Relaxed structures: Ibam Ba2ZnSb2(011) on P-6m2 InSe(0001)

2 cells of Ba2ZnSb2(011) on 8 of InSe(0001), with [100] along [1-100]; the film is strained by +2.0% and −3.2% in the plane and +0.5% along its normal. The learned potential PET-MAD placed the film on the substrate, for up to three pairs of terminations. DFT then relaxed up to 6 Å on each side of the interface, with the rest of the substrate held and the rest of the film rigid, and the same atoms of each slab alone.

The interface (32 Ba, 64 In, 32 Sb, 64 Se and 16 Zn atoms), relaxed in r2SCAN+rVV10:
208
Lattice="0 6.9732 0 -16.1039 0 0 0 0 71.68" pbc="T T F"
Se -16.099 0.007 7.507
Se -12.073 0.007 7.507
Se -8.047 0.007 7.507
Se -4.021 0.007 7.507
Se -14.086 3.493 7.507
Se -10.06 3.493 7.507
Se -6.034 3.493 7.507
Se -2.008 3.493 7.507
In -16.099 2.331 8.778
In -12.073 2.331 8.778
In -8.047 2.331 8.778
In -4.021 2.331 8.778
In -14.086 5.817 8.778
In -10.06 5.817 8.778
In -6.034 5.817 8.778
In -2.008 5.817 8.778
In -12.078 2.324 11.568
In -8.052 2.324 11.568
In -4.026 2.324 11.568
In 0 2.324 11.568
In -14.091 5.811 11.568
In -10.065 5.811 11.568
In -6.039 5.811 11.568
In -2.013 5.811 11.568
Se -12.078 0 12.835
Se -8.052 0 12.835
Se -4.026 0 12.835
Se 0 0 12.835
Se -14.091 3.487 12.835
Se -10.065 3.487 12.835
Se -6.039 3.487 12.835
Se -2.013 3.487 12.835
Se -14.091 1.162 15.957
Se -10.065 1.162 15.957
Se -6.039 1.162 15.957
Se -2.013 1.162 15.957
Se -12.078 4.649 15.957
Se -8.052 4.649 15.957
Se -4.026 4.649 15.957
Se 0 4.649 15.957
In -12.078 0 17.225
In -8.052 0 17.225
In -4.026 0 17.225
In 0 0 17.225
In -14.091 3.487 17.225
In -10.065 3.487 17.225
In -6.039 3.487 17.225
In -2.013 3.487 17.225
In -12.078 0 20.013
In -8.052 0 20.013
In -4.026 0 20.013
In 0 0 20.013
In -14.091 3.487 20.013
In -10.065 3.487 20.013
In -6.039 3.487 20.013
In -2.013 3.487 20.013
Se -14.091 1.162 21.281
Se -10.065 1.162 21.281
Se -6.039 1.162 21.281
Se -2.013 1.162 21.281
Se -12.078 4.649 21.281
Se -8.052 4.649 21.281
Se -4.026 4.649 21.281
Se 0 4.649 21.281
Se -12.078 0 24.403
Se -8.052 0 24.403
Se -4.026 0 24.403
Se 0 0 24.403
Se -14.091 3.487 24.403
Se -10.065 3.487 24.403
Se -6.039 3.487 24.403
Se -2.013 3.487 24.403
In -12.078 2.324 25.67
In -8.052 2.324 25.67
In -4.026 2.324 25.67
In 0 2.324 25.67
In -14.091 5.811 25.67
In -10.065 5.811 25.67
In -6.039 5.811 25.67
In -2.013 5.811 25.67
In -12.078 2.324 28.458
In -8.052 2.324 28.458
In -4.026 2.324 28.458
In 0 2.324 28.458
In -14.091 5.811 28.458
In -10.065 5.811 28.458
In -6.039 5.811 28.458
In -2.013 5.811 28.458
Se -12.078 0 29.726
Se -8.052 0 29.726
Se -4.026 0 29.726
Se 0 0 29.726
Se -14.091 3.487 29.726
Se -10.065 3.487 29.726
Se -6.039 3.487 29.726
Se -2.013 3.487 29.726
Se -14.091 1.162 32.848
Se -10.065 1.162 32.848
Se -6.039 1.162 32.848
Se -2.013 1.162 32.848
Se -12.078 4.649 32.848
Se -8.052 4.649 32.848
Se -4.026 4.649 32.848
Se 0 4.649 32.848
In -14.093 3.487 34.132
In -10.077 3.482 34.12
In -6.041 3.513 34.067
In -1.999 3.479 34.129
In -12.063 6.971 34.088
In -8.066 6.963 34.124
In -4.014 6.966 34.109
In -0.014 6.968 34.088
In -6.053 3.619 36.817
In -0.03 6.927 36.842
In -12.052 6.964 36.847
In -9.965 3.51 36.91
In -2.036 3.474 36.936
In -8.118 6.956 36.936
In -3.953 6.961 36.906
In -14.081 3.509 36.953
Se -6.03 1.247 37.975
Se -14.103 1.116 38.103
Se -1.985 1.134 38.235
Se -10.089 1.186 38.227
Se -12.036 4.658 38.182
Se -4.029 4.653 38.235
Se -0.008 4.656 38.23
Se -8.004 4.671 38.297
Ba -5.788 2.702 40.899
Ba -13.825 6.13 40.862
Sb -6.051 6.177 40.937
Sb -14.04 2.695 41.084
Zn -8.296 0.218 41.631
Zn -0.236 3.68 41.623
Ba -10.834 2.706 42.076
Ba -2.812 6.215 42.066
Sb -2.566 2.732 42.292
Sb -10.605 6.196 42.305
Sb -7.788 2.062 43.71
Sb -15.868 5.567 43.683
Ba -7.333 5.474 44.149
Ba -15.382 1.989 44.168
Zn -9.976 0.611 44.566
Zn -1.924 4.113 44.556
Ba -4.464 2.063 45.281
Ba -12.526 5.541 45.262
Sb -12.133 2.092 45.487
Sb -4.087 5.585 45.478
Sb -1.332 2.668 46.874
Sb -9.384 6.155 46.874
Ba -8.999 2.699 47.051
Ba -0.947 6.185 47.051
Zn -11.57 0.643 47.73
Zn -3.518 4.13 47.73
Ba -14.144 2.699 48.439
Ba -6.092 6.186 48.439
Sb -5.704 2.704 48.611
Sb -13.756 6.19 48.611
Sb -10.973 2.05 50.018
Sb -2.921 5.537 50.018
Ba -2.526 2.056 50.189
Ba -10.578 5.543 50.189
Zn -13.16 0.622 50.894
Zn -5.108 4.108 50.894
Ba -7.682 2.059 51.574
Ba -15.734 5.546 51.574
Sb -15.343 2.09 51.755
Sb -7.291 5.576 51.755
Sb -4.467 2.668 53.157
Sb -12.519 6.155 53.157
Ba -12.133 2.699 53.335
Ba -4.081 6.185 53.335
Zn -14.705 0.643 54.014
Zn -6.653 4.13 54.014
Ba -1.175 2.699 54.723
Ba -9.227 6.186 54.723
Sb -8.839 2.704 54.895
Sb -0.787 6.19 54.895
Sb -14.108 2.05 56.301
Sb -6.056 5.537 56.301
Ba -5.661 2.056 56.472
Ba -13.713 5.543 56.472
Zn -0.191 0.622 57.178
Zn -8.243 4.108 57.178
Ba -10.817 2.059 57.857
Ba -2.765 5.546 57.857
Sb -2.373 2.09 58.038
Sb -10.425 5.576 58.038
Sb -7.602 2.668 59.441
Sb -15.654 6.155 59.441
Ba -15.257 2.696 59.617
Ba -7.205 6.183 59.617
Zn -1.747 0.652 60.311
Zn -9.799 4.139 60.311
Ba -4.388 2.782 60.851
Ba -12.44 6.269 60.851
Sb -11.938 2.714 61.265
Sb -3.886 6.201 61.265
Sb -1.087 2.042 62.562
Sb -9.139 5.529 62.562
Ba -8.75 2.054 62.741
Ba -0.698 5.541 62.741
Zn -3.413 1.12 63.37
Zn -11.465 4.607 63.37
Ba -13.979 2.128 64.049
Ba -5.927 5.615 64.049
Sb -5.601 2.103 64.246
Sb -13.652 5.59 64.246

The strained slab of Ibam Ba2ZnSb2(011) alone (32 Ba, 32 Sb and 16 Zn atoms), relaxed in r2SCAN+rVV10:
80
Lattice="0 6.9732 0 -16.1039 0 0 0 0 38.4" pbc="T T F"
Sb -14.309 2.58 7.451
Sb -6.257 6.065 7.451
Ba -5.995 2.548 7.573
Ba -14.047 6.036 7.572
Zn -8.477 0.075 8.262
Zn -0.424 3.564 8.263
Ba -11.137 2.644 8.925
Ba -3.085 6.129 8.924
Sb -2.761 2.663 9.057
Sb -10.814 6.151 9.058
Sb -7.977 2.006 10.402
Sb -16.028 5.492 10.402
Ba -15.531 1.941 10.803
Ba -7.478 5.428 10.803
Zn -10.119 0.55 11.314
Zn -2.067 4.036 11.313
Ba -4.65 2.026 12.03
Ba -12.702 5.513 12.03
Sb -12.296 2.056 12.237
Sb -4.243 5.542 12.237
Sb -1.475 2.614 13.608
Sb -9.527 6.101 13.608
Ba -9.141 2.645 13.785
Ba -1.089 6.131 13.785
Zn -11.713 0.589 14.464
Zn -3.661 4.076 14.464
Ba -14.287 2.645 15.173
Ba -6.235 6.131 15.173
Sb -5.846 2.65 15.345
Sb -13.898 6.136 15.345
Sb -11.116 1.996 16.752
Sb -3.064 5.483 16.752
Ba -2.669 2.002 16.922
Ba -10.721 5.489 16.922
Zn -13.303 0.568 17.628
Zn -5.251 4.054 17.628
Ba -7.825 2.005 18.308
Ba -15.877 5.492 18.308
Sb -15.485 2.035 18.489
Sb -7.433 5.522 18.489
Sb -4.61 2.614 19.891
Sb -12.662 6.101 19.891
Ba -12.276 2.645 20.069
Ba -4.224 6.131 20.069
Zn -14.847 0.589 20.747
Zn -6.795 4.076 20.747
Ba -1.318 2.645 21.456
Ba -9.37 6.131 21.456
Sb -8.981 2.65 21.629
Sb -0.929 6.136 21.629
Sb -14.25 1.996 23.035
Sb -6.199 5.483 23.035
Ba -5.804 2.002 23.206
Ba -13.856 5.489 23.206
Zn -0.334 0.568 23.912
Zn -8.386 4.054 23.912
Ba -10.96 2.005 24.591
Ba -2.908 5.492 24.591
Sb -2.516 2.035 24.772
Sb -10.568 5.522 24.772
Sb -7.745 2.614 26.175
Sb -15.796 6.101 26.175
Ba -15.399 2.642 26.351
Ba -7.347 6.129 26.351
Zn -1.889 0.598 27.045
Zn -9.941 4.085 27.045
Ba -4.531 2.728 27.585
Ba -12.583 6.215 27.585
Sb -12.081 2.66 27.999
Sb -4.029 6.147 27.999
Sb -1.229 1.988 29.296
Sb -9.281 5.475 29.296
Ba -8.893 2 29.475
Ba -0.841 5.487 29.475
Zn -3.556 1.066 30.104
Zn -11.608 4.553 30.104
Ba -14.121 2.074 30.783
Ba -6.069 5.561 30.783
Sb -5.743 2.049 30.98
Sb -13.795 5.536 30.98
